Relaxed crystal structures

K2Al2O(OH)6 (Aea2), relaxed in r2SCAN:
{"group": "Aea2", "cell": {"a": 10.092, "b": 7.53, "c": 9.983}, "sites": [["K", "8b", 0.1988, 0.03, 0], ["Al", "8b", 0.0063, 0.2099, 0.263], ["O", "4a", 0, 0, 0.195], ["O", "8b", 0.0663, 0.2218, 0.429], ["O", "8b", 0.1207, 0.3338, 0.164], ["O", "8b", 0.147, 0.1769, 0.7569], ["H", "8b", 0.0086, 0.1816, 0.5002], ["H", "8b", 0.1278, 0.4578, 0.1938], ["H", "8b", 0.2257, 0.2407, 0.7262]]}

CaAlSiO4(OH) (P212121), relaxed in r2SCAN:
{"group": "P2_12_12_1", "cell": {"a": 5.68, "b": 7.048, "c": 8.529}, "sites": [["Ca", "4a", 0.0297, 0.1376, 0.3361], ["Al", "4a", 0.243, 0.2612, 0.9951], ["H", "4a", 0.0189, 0.9777, 0.0081], ["Si", "4a", 0.0124, 0.6192, 0.8099], ["O", "4a", 0.0046, 0.1039, 0.0652], ["O", "4a", 0.0101, 0.9286, 0.5715], ["O", "4a", 0.0726, 0.7878, 0.9316], ["O", "4a", 0.2322, 0.1475, 0.79], ["O", "4a", 0.2417, 0.6122, 0.6924]]}

Rb2Al2O(OH)6 (Aea2), relaxed in r2SCAN:
{"group": "Aea2", "cell": {"a": 10.306, "b": 7.663, "c": 10.237}, "sites": [["Rb", "8b", 0.2016, 0.0274, 0], ["Al", "8b", -0.0003, 0.2914, 0.2349], ["O", "4a", 0, 0, 0.7972], ["O", "8b", 0.0517, 0.2249, 0.5708], ["O", "8b", 0.1153, 0.3324, 0.8263], ["O", "8b", 0.1496, 0.1817, 0.251], ["H", "8b", -0.0002, 0.3195, 0.9993], ["H", "8b", 0.123, 0.4552, 0.8008], ["H", "8b", 0.2294, 0.2431, 0.274]]}

BeAlSiO4(OH) (P21/c), relaxed in r2SCAN:
{"group": "P2_1/c", "cell": {"a": 4.632, "b": 14.328, "c": 4.778, "beta": 100.26}, "sites": [["Be", "4e", 0.043, 0.1989, 0.3262], ["Al", "4e", 0.4574, 0.555, 0.2486], ["H", "4e", 0.512, 0.2043, 0.4783], ["Si", "4e", 0.0362, 0.6004, 0.6771], ["O", "4e", 0.0261, 0.7002, 0.8434], ["O", "4e", 0.1517, 0.6229, 0.3789], ["O", "4e", 0.2631, 0.5324, 0.8815], ["O", "4e", 0.2891, 0.0532, 0.8991], ["O", "4e", 0.3789, 0.168, 0.3418]]}

Al5O7(OH) (P63mc), relaxed in r2SCAN:
{"group": "P6_3mc", "cell": {"a": 5.577, "c": 8.763}, "sites": [["Al", "2b", "1/3", "2/3", 0], ["Al", "2b", "1/3", "2/3", 0.3893], ["Al", "6c", 0.1657, 0.8343, 0.6823], ["O", "2a", 0, 0, 0.0632], ["O", "2b", "1/3", "2/3", 0.7932], ["O", "6c", 0.1659, 0.8341, 0.2852], ["O", "6c", 0.4856, 0.5144, 0.5469], ["H", "2a", 0, 0, 0.4516]]}
